Relaxed structures: I4/mcm CuAl2(110) on C2/m BiS2(10-1)

5 cells of CuAl2(110) on 2 of BiS2(10-1), with [1-13] along [010]; the film is strained by +4.7% and −3.6% in the plane and −0.2% along its normal. The learned potential PET-MAD placed the film on the substrate, for up to three pairs of terminations. DFT then relaxed up to 6 Å on each side of the interface, with the rest of the substrate held and the rest of the film rigid, and the same atoms of each slab alone.

The interface (60 Al, 32 Bi, 30 Cu and 64 S atoms), relaxed in r2SCAN+rVV10:
186
Lattice="-8.0466 0 0 -4.0233 -12.7182 0 0 0 48" pbc="T T F"
S -8.066 -7.675 6.803
S -4.042 -7.675 6.803
Bi -8.034 -11.441 6.982
Bi -4.011 -11.441 6.982
S -8.062 -1.043 7.554
S -4.038 -1.043 7.554
Bi -10.094 -6.648 8.184
Bi -6.07 -6.648 8.184
S -8.053 -4.449 8.167
S -4.029 -4.449 8.167
S -10.045 -11.153 8.785
S -6.022 -11.153 8.785
S -10.059 -9.33 9.695
S -6.036 -9.33 9.695
S -8.042 -3.639 10.073
S -4.019 -3.639 10.073
Bi -6.034 -1.567 10.142
Bi -2.011 -1.567 10.142
S -8.046 -6.881 10.736
S -4.022 -6.881 10.736
S -8.046 -12.566 11.21
S -4.023 -12.566 11.21
Bi -8.048 -9.316 11.736
Bi -4.024 -9.316 11.736
Bi -6.035 -5.698 12.306
Bi -2.012 -5.698 12.306
S -6.035 -2.412 12.697
S -2.012 -2.412 12.697
S -10.058 -8.139 13.245
S -6.035 -8.139 13.245
Bi -8.047 -0.755 13.665
Bi -4.023 -0.755 13.665
S -10.058 -11.374 13.797
S -6.035 -11.374 13.797
S -8.047 -5.624 14.323
S -4.023 -5.624 14.323
S -8.047 -3.795 15.252
S -4.023 -3.795 15.252
S -10.058 -10.762 15.778
S -6.035 -10.762 15.778
Bi -8.047 -8.664 15.909
Bi -4.023 -8.664 15.909
S -6.035 -1.28 16.33
S -2.012 -1.28 16.33
S -10.058 -7.007 16.878
S -6.035 -7.007 16.878
Bi -6.035 -3.721 17.27
Bi -2.012 -3.721 17.27
Bi -8.047 -0.163 17.97
Bi -4.023 -0.163 17.97
S -8.047 -9.596 18.361
S -4.023 -9.596 18.361
S -8.047 -2.605 18.909
S -4.023 -2.605 18.909
Bi -10.058 -7.939 19.33
Bi -6.035 -7.939 19.33
S -8.047 -5.84 19.461
S -4.023 -5.84 19.461
S -6.035 -0.09 19.987
S -2.012 -0.09 19.987
S -10.058 -10.979 20.916
S -6.035 -10.979 20.916
S -8.047 -5.228 21.442
S -4.023 -5.228 21.442
Bi -6.035 -3.13 21.573
Bi -2.012 -3.13 21.573
S -8.047 -8.463 21.994
S -4.023 -8.463 21.994
S -8.047 -1.472 22.542
S -4.023 -1.472 22.542
Bi -8.047 -10.905 22.934
Bi -4.023 -10.905 22.934
Bi -6.069 -7.367 23.617
Bi -10.122 -7.145 23.627
S -6.012 -4.06 24.021
S -2.041 -4.062 24.032
S -6.015 -9.785 24.574
S -10.062 -9.71 24.575
S -6.121 -0.315 24.936
Bi -4.049 -2.469 24.993
Bi -8.016 -2.381 24.962
S -1.865 -0.304 25.157
S -8.144 -7.096 25.583
S -4.016 -6.983 25.599
S -8.065 -5.32 26.627
S -4.187 -5.183 26.57
Bi -10.591 -11.344 26.81
S -5.126 -12.504 27.022
Bi -6.862 -10.623 27.681
S -8.553 -12.714 28.016
S -1.886 -2.634 28.408
S -4.238 -9.16 28.473
Bi -6.532 -6.875 28.526
Bi -2.265 -5.671 28.642
S -5.288 -3.196 29.199
S -9.275 -9.636 29.418
Al -3.348 -2.375 30.119
Al -3.695 -7.722 30.201
Al -8.637 -2.684 30.237
Al -4.685 -10.503 30.263
Al -8.749 -7.581 30.279
Al -4.83 -5.231 30.279
Al -7.557 -0.123 30.278
Al -4.622 -0.093 30.306
Al -7.361 -10.329 30.445
Al -7.666 -5.063 30.443
Al -6.103 -2.674 31.392
Al -2.124 -0.143 31.482
Al -10.139 -10.345 31.569
Al -6.155 -7.752 31.552
Al -2.13 -5.161 31.621
Cu -4.08 -9.046 32.34
Cu -10.192 -7.707 32.325
Cu -2.121 -2.683 32.306
Cu -6.09 -0.155 32.302
Cu -8.116 -11.554 32.44
Cu -6.083 -10.269 32.442
Cu -6.132 -5.201 32.4
Cu -4.133 -3.925 32.422
Cu -8.134 -1.413 32.383
Cu -8.148 -6.493 32.479
Al -4.107 -11.636 33.109
Al -8.163 -9.01 33.126
Al -8.132 -3.896 33.121
Al -4.125 -1.429 33.111
Al -4.129 -6.469 33.153
Al -6.702 -11.634 34.5
Al -9.565 -11.55 34.487
Al -10.742 -9.047 34.476
Al -5.528 -8.954 34.488
Al -6.705 -6.517 34.505
Al -9.572 -6.44 34.503
Al -2.684 -3.964 34.481
Al -5.549 -3.905 34.508
Al -6.715 -1.454 34.494
Al -1.518 -1.371 34.466
Al -4.109 -11.575 35.848
Al -8.133 -9.031 35.848
Al -4.109 -6.487 35.848
Al -8.133 -3.944 35.848
Al -4.109 -1.4 35.848
Cu -8.132 -11.572 36.59
Cu -6.12 -10.3 36.624
Cu -4.109 -9.028 36.59
Cu -10.143 -7.757 36.624
Cu -8.132 -6.485 36.59
Cu -6.12 -5.213 36.624
Cu -4.109 -3.941 36.59
Cu -2.096 -2.669 36.624
Cu -8.132 -1.397 36.59
Cu -6.12 -0.126 36.624
Al -10.146 -10.302 37.344
Al -6.122 -7.759 37.344
Al -2.099 -5.215 37.344
Al -6.122 -2.671 37.344
Al -2.099 -0.128 37.344
Al -7.558 -10.279 38.685
Al -4.681 -10.323 38.686
Al -8.705 -7.78 38.686
Al -3.535 -7.736 38.685
Al -7.558 -5.192 38.685
Al -4.681 -5.236 38.686
Al -8.705 -2.692 38.686
Al -3.535 -2.648 38.685
Al -7.558 -0.105 38.685
Al -4.681 -0.149 38.686
Al -10.142 -10.301 40.069
Al -6.119 -7.758 40.069
Al -2.096 -5.214 40.069
Al -6.119 -2.671 40.069
Al -2.096 -0.127 40.069
Cu -6.119 -10.299 40.742
Cu -10.143 -7.755 40.742
Cu -6.119 -5.212 40.742
Cu -2.096 -2.668 40.742
Cu -6.119 -0.125 40.742
Cu -8.13 -11.572 40.822
Cu -4.106 -9.029 40.822
Cu -8.13 -6.485 40.822
Cu -4.106 -3.941 40.822
Cu -8.13 -1.398 40.822
Al -4.109 -11.571 41.233
Al -8.133 -9.027 41.233
Al -4.109 -6.484 41.233
Al -8.133 -3.94 41.233
Al -4.109 -1.396 41.233

The strained slab of I4/mcm CuAl2(110) alone (60 Al and 30 Cu atoms), relaxed in r2SCAN+rVV10:
90
Lattice="-8.0466 0 0 -4.0233 -12.7182 0 0 0 24" pbc="T T F"
Al -4.739 -10.358 6.497
Al -7.527 -10.269 6.497
Al -8.762 -7.814 6.497
Al -3.504 -7.725 6.497
Al -4.739 -5.271 6.497
Al -7.527 -5.182 6.497
Al -8.762 -2.727 6.497
Al -3.504 -2.638 6.497
Al -4.739 -0.183 6.497
Al -7.527 -0.094 6.497
Al -10.156 -10.314 7.701
Al -6.133 -7.77 7.701
Al -2.11 -5.227 7.701
Al -6.133 -2.683 7.701
Al -2.11 -0.14 7.701
Cu -6.133 -10.314 8.635
Cu -10.156 -7.77 8.635
Cu -6.133 -5.226 8.635
Cu -2.11 -2.683 8.635
Cu -6.133 -0.139 8.635
Cu -8.145 -11.586 8.66
Cu -4.121 -9.042 8.66
Cu -8.145 -6.498 8.66
Cu -4.121 -3.955 8.66
Cu -8.145 -1.411 8.66
Al -4.121 -11.586 9.286
Al -8.145 -9.042 9.286
Al -4.121 -6.499 9.286
Al -8.145 -3.955 9.286
Al -4.121 -1.411 9.286
Al -6.711 -11.64 10.731
Al -9.578 -11.531 10.731
Al -10.734 -9.096 10.731
Al -5.555 -8.987 10.731
Al -6.711 -6.553 10.731
Al -9.578 -6.443 10.731
Al -2.688 -4.009 10.731
Al -5.555 -3.9 10.731
Al -6.711 -1.465 10.731
Al -1.532 -1.356 10.731
Al -4.122 -11.588 12.075
Al -8.145 -9.044 12.075
Al -4.122 -6.501 12.075
Al -8.145 -3.957 12.075
Al -4.122 -1.413 12.075
Cu -8.144 -11.585 12.816
Cu -4.121 -9.041 12.816
Cu -8.144 -6.498 12.816
Cu -4.121 -3.954 12.816
Cu -8.144 -1.411 12.816
Cu -6.132 -10.313 12.851
Cu -10.155 -7.77 12.851
Cu -6.132 -5.226 12.851
Cu -2.109 -2.683 12.851
Cu -6.132 -0.139 12.851
Al -10.158 -10.315 13.571
Al -6.135 -7.772 13.571
Al -2.111 -5.228 13.571
Al -6.135 -2.684 13.571
Al -2.111 -0.141 13.571
Al -7.571 -10.292 14.912
Al -4.694 -10.336 14.912
Al -8.717 -7.793 14.912
Al -3.547 -7.749 14.912
Al -7.571 -5.205 14.912
Al -4.694 -5.249 14.912
Al -8.717 -2.706 14.912
Al -3.547 -2.661 14.912
Al -4.694 -0.162 14.912
Al -7.571 -0.118 14.912
Al -10.155 -10.315 16.296
Al -6.132 -7.771 16.296
Al -2.108 -5.227 16.296
Al -6.131 -2.684 16.296
Al -2.108 -0.14 16.296
Cu -8.142 -11.585 17.048
Cu -6.132 -10.312 16.969
Cu -4.119 -9.042 17.048
Cu -10.155 -7.769 16.969
Cu -8.142 -6.498 17.048
Cu -6.132 -5.225 16.969
Cu -4.119 -3.954 17.048
Cu -2.108 -2.681 16.969
Cu -8.142 -1.411 17.048
Cu -6.132 -0.138 16.969
Al -4.122 -11.584 17.46
Al -8.145 -9.04 17.46
Al -4.122 -6.497 17.46
Al -8.145 -3.953 17.46
Al -4.122 -1.409 17.46

The interface (60 Al, 32 Bi, 30 Cu and 64 S atoms), relaxed in r2SCAN+rVV10:
186
Lattice="-8.0466 0 0 -4.0233 -12.7182 0 0 0 48" pbc="T T F"
S -8.066 -7.675 6.815
S -4.042 -7.675 6.815
Bi -8.034 -11.441 6.994
Bi -4.011 -11.441 6.994
S -8.062 -1.043 7.566
S -4.038 -1.043 7.566
Bi -10.094 -6.648 8.196
Bi -6.07 -6.648 8.196
S -8.053 -4.449 8.179
S -4.029 -4.449 8.179
S -10.045 -11.153 8.796
S -6.022 -11.153 8.796
S -10.059 -9.33 9.707
S -6.036 -9.33 9.707
S -8.042 -3.639 10.085
S -4.019 -3.639 10.085
Bi -6.034 -1.567 10.154
Bi -2.011 -1.567 10.154
S -8.046 -6.881 10.748
S -4.022 -6.881 10.748
S -8.046 -12.566 11.221
S -4.023 -12.566 11.221
Bi -8.048 -9.316 11.747
Bi -4.024 -9.316 11.747
Bi -6.035 -5.698 12.317
Bi -2.012 -5.698 12.317
S -6.035 -2.412 12.709
S -2.012 -2.412 12.709
S -10.058 -8.139 13.257
S -6.035 -8.139 13.257
Bi -8.047 -0.755 13.677
Bi -4.023 -0.755 13.677
S -10.058 -11.374 13.809
S -6.035 -11.374 13.809
S -8.047 -5.624 14.334
S -4.023 -5.624 14.334
S -8.047 -3.795 15.264
S -4.023 -3.795 15.264
S -10.058 -10.762 15.79
S -6.035 -10.762 15.79
Bi -8.047 -8.664 15.921
Bi -4.023 -8.664 15.921
S -6.035 -1.28 16.341
S -2.012 -1.28 16.341
S -10.058 -7.007 16.89
S -6.035 -7.007 16.89
Bi -6.035 -3.721 17.281
Bi -2.012 -3.721 17.281
Bi -8.047 -0.163 17.981
Bi -4.023 -0.163 17.981
S -8.047 -9.596 18.373
S -4.023 -9.596 18.373
S -8.047 -2.605 18.921
S -4.023 -2.605 18.921
Bi -10.058 -7.939 19.341
Bi -6.035 -7.939 19.341
S -8.047 -5.84 19.473
S -4.023 -5.84 19.473
S -6.035 -0.09 19.999
S -2.012 -0.09 19.999
S -10.058 -10.979 20.928
S -6.035 -10.979 20.928
S -8.047 -5.228 21.453
S -4.023 -5.228 21.453
Bi -6.035 -3.13 21.585
Bi -2.012 -3.13 21.585
S -8.047 -8.463 22.005
S -4.023 -8.463 22.005
S -8.047 -1.472 22.554
S -4.023 -1.472 22.554
Bi -8.047 -10.905 22.945
Bi -4.023 -10.905 22.945
Bi -10.024 -7.42 23.646
Bi -6.023 -7.408 23.671
S -6.079 -4.081 24.022
S -1.995 -4.078 24.001
S -10.07 -9.839 24.586
S -6.051 -9.834 24.627
Bi -8.074 -2.471 24.969
Bi -4.076 -2.43 24.993
S -2.053 -0.417 25.15
S -5.951 -0.318 25.226
S -3.985 -7.238 25.626
S -8.055 -7.274 25.689
S -4.121 -5.316 26.355
S -8.574 -5.45 26.526
S -1.966 -0.123 27.231
S -9.8 -12.596 27.264
Bi -3.941 -10.846 27.581
Bi -7.74 -10.809 27.656
S -5.872 -2.908 27.747
Bi -6.326 -5.42 28.027
S -10.002 -9.071 28.357
S -5.6 -8.762 28.476
Bi -2.674 -6.386 28.644
S -1.64 -3.271 28.718
Al -5.106 -2.261 29.785
Al -4.865 -12.369 29.968
Al -5.001 -7.314 30.196
Al -8.892 -4.739 30.229
Al -8.998 -9.866 30.264
Cu -9.023 -12.424 30.605
Cu -6.998 -11.177 30.573
Cu -5 -9.843 30.585
Cu -0.918 -2.14 30.613
Cu -4.912 -4.767 30.739
Cu -2.992 -3.399 30.657
Cu -2.939 -8.557 30.803
Cu -8.961 -7.226 30.837
Cu -6.938 -5.985 30.843
Cu -6.954 -0.95 30.8
Al -2.994 -0.917 31.307
Al -11.007 -11.157 31.494
Al -7.019 -8.58 31.511
Al -6.899 -3.421 31.523
Al -2.929 -5.983 31.635
Al -5.585 -11.136 32.706
Al -8.402 -11.148 32.78
Al -4.409 -8.555 32.798
Al -1.504 -3.45 32.778
Al -4.345 -3.412 32.798
Al -5.565 -0.963 32.836
Al -0.374 -0.869 32.786
Al -9.542 -8.633 32.869
Al -5.503 -6.022 32.875
Al -8.392 -5.942 32.913
Al -2.959 -0.932 34.077
Al -10.98 -11.115 34.161
Al -6.977 -8.566 34.181
Al -6.98 -3.476 34.189
Al -2.946 -6.022 34.277
Cu -6.973 -11.117 34.877
Cu -4.964 -9.868 34.923
Cu -2.96 -8.57 34.896
Cu -6.957 -6.022 34.933
Cu -2.937 -3.462 34.889
Cu -0.953 -2.176 34.946
Cu -6.979 -0.925 34.916
Cu -8.973 -12.39 34.974
Cu -8.977 -7.305 35
Cu -4.955 -4.722 34.982
Al -4.961 -12.381 35.719
Al -8.984 -9.838 35.719
Al -4.961 -7.294 35.719
Al -8.984 -4.75 35.719
Al -4.961 -2.207 35.719
Al -7.541 -12.418 37.044
Al -10.428 -12.333 37.043
Al -3.518 -9.875 37.044
Al -6.405 -9.79 37.043
Al -7.541 -7.331 37.044
Al -2.382 -7.246 37.043
Al -3.518 -4.787 37.044
Al -6.405 -4.702 37.043
Al -7.541 -2.244 37.044
Al -2.382 -2.159 37.043
Al -4.962 -12.38 38.453
Al -8.985 -9.837 38.453
Al -4.962 -7.293 38.453
Al -8.985 -4.75 38.453
Al -4.962 -2.206 38.453
Cu -8.983 -12.376 39.11
Cu -6.971 -11.107 39.137
Cu -4.96 -9.833 39.11
Cu -2.947 -8.563 39.137
Cu -8.983 -7.289 39.11
Cu -6.971 -6.02 39.137
Cu -4.96 -4.745 39.11
Cu -2.947 -3.476 39.137
Cu -0.937 -2.202 39.11
Cu -6.971 -0.932 39.137
Al -10.997 -11.106 40.049
Al -6.973 -8.562 40.049
Al -2.95 -6.019 40.049
Al -6.973 -3.475 40.049
Al -2.95 -0.932 40.049
Al -8.378 -11.082 41.252
Al -5.564 -11.13 41.254
Al -9.588 -8.586 41.254
Al -4.355 -8.538 41.252
Al -8.378 -5.995 41.252
Al -5.564 -6.043 41.254
Al -4.355 -3.451 41.252
Al -1.541 -3.499 41.254
Al -5.564 -0.956 41.254
Al -0.332 -0.907 41.252

The strained slab of I4/mcm CuAl2(110) alone (60 Al and 30 Cu atoms), relaxed in r2SCAN+rVV10:
90
Lattice="-8.0466 0 0 -4.0233 -12.7182 0 0 0 24" pbc="T T F"
Al -4.956 -12.392 6.39
Al -8.98 -9.848 6.389
Al -4.957 -7.305 6.389
Al -8.98 -4.761 6.39
Al -4.957 -2.217 6.39
Cu -8.98 -12.392 6.91
Cu -4.956 -9.848 6.91
Cu -8.98 -7.305 6.91
Cu -4.956 -4.761 6.91
Cu -0.933 -2.217 6.91
Cu -6.968 -11.12 6.971
Cu -2.945 -8.576 6.971
Cu -6.968 -6.033 6.971
Cu -2.945 -3.489 6.971
Cu -6.968 -0.945 6.971
Al -10.991 -11.12 7.642
Al -6.968 -8.577 7.642
Al -2.945 -6.033 7.642
Al -6.968 -3.489 7.642
Al -2.945 -0.945 7.642
Al -5.534 -11.15 9.039
Al -8.402 -11.09 9.039
Al -9.557 -8.607 9.039
Al -4.379 -8.546 9.039
Al -5.534 -6.063 9.039
Al -8.402 -6.003 9.039
Al -4.379 -3.459 9.039
Al -1.511 -3.52 9.039
Al -5.534 -0.976 9.039
Al -0.355 -0.915 9.039
Al -10.992 -11.121 10.376
Al -6.969 -8.577 10.375
Al -2.945 -6.033 10.376
Al -6.969 -3.49 10.375
Al -2.945 -0.946 10.375
Cu -6.968 -11.12 11.128
Cu -2.945 -8.577 11.128
Cu -6.968 -6.033 11.128
Cu -2.945 -3.489 11.128
Cu -6.968 -0.946 11.128
Cu -8.98 -12.392 11.174
Cu -4.957 -9.848 11.174
Cu -8.98 -7.305 11.174
Cu -4.957 -4.761 11.174
Cu -0.933 -2.218 11.174
Al -4.957 -12.394 11.926
Al -8.98 -9.85 11.926
Al -4.957 -7.307 11.926
Al -8.98 -4.763 11.926
Al -4.957 -2.22 11.926
Al -7.538 -12.431 13.251
Al -10.425 -12.346 13.25
Al -3.514 -9.888 13.251
Al -6.401 -9.802 13.25
Al -7.538 -7.344 13.251
Al -2.378 -7.259 13.25
Al -3.514 -4.8 13.251
Al -6.401 -4.715 13.25
Al -7.538 -2.257 13.251
Al -2.378 -2.171 13.25
Al -4.958 -12.393 14.66
Al -8.981 -9.85 14.66
Al -4.958 -7.306 14.66
Al -8.981 -4.762 14.66
Al -4.958 -2.219 14.66
Cu -8.979 -12.389 15.317
Cu -6.967 -11.12 15.344
Cu -4.956 -9.845 15.317
Cu -2.943 -8.576 15.344
Cu -8.979 -7.302 15.317
Cu -6.967 -6.032 15.344
Cu -4.956 -4.758 15.317
Cu -2.943 -3.489 15.344
Cu -0.933 -2.215 15.317
Cu -6.967 -0.945 15.344
Al -10.993 -11.119 16.256
Al -6.97 -8.575 16.256
Al -2.946 -6.032 16.256
Al -6.97 -3.488 16.256
Al -2.946 -0.944 16.256
Al -8.375 -11.095 17.459
Al -5.561 -11.143 17.461
Al -9.584 -8.599 17.461
Al -4.351 -8.551 17.459
Al -5.561 -6.056 17.461
Al -8.375 -6.008 17.459
Al -4.351 -3.464 17.459
Al -1.537 -3.512 17.461
Al -5.561 -0.969 17.461
Al -0.328 -0.92 17.459
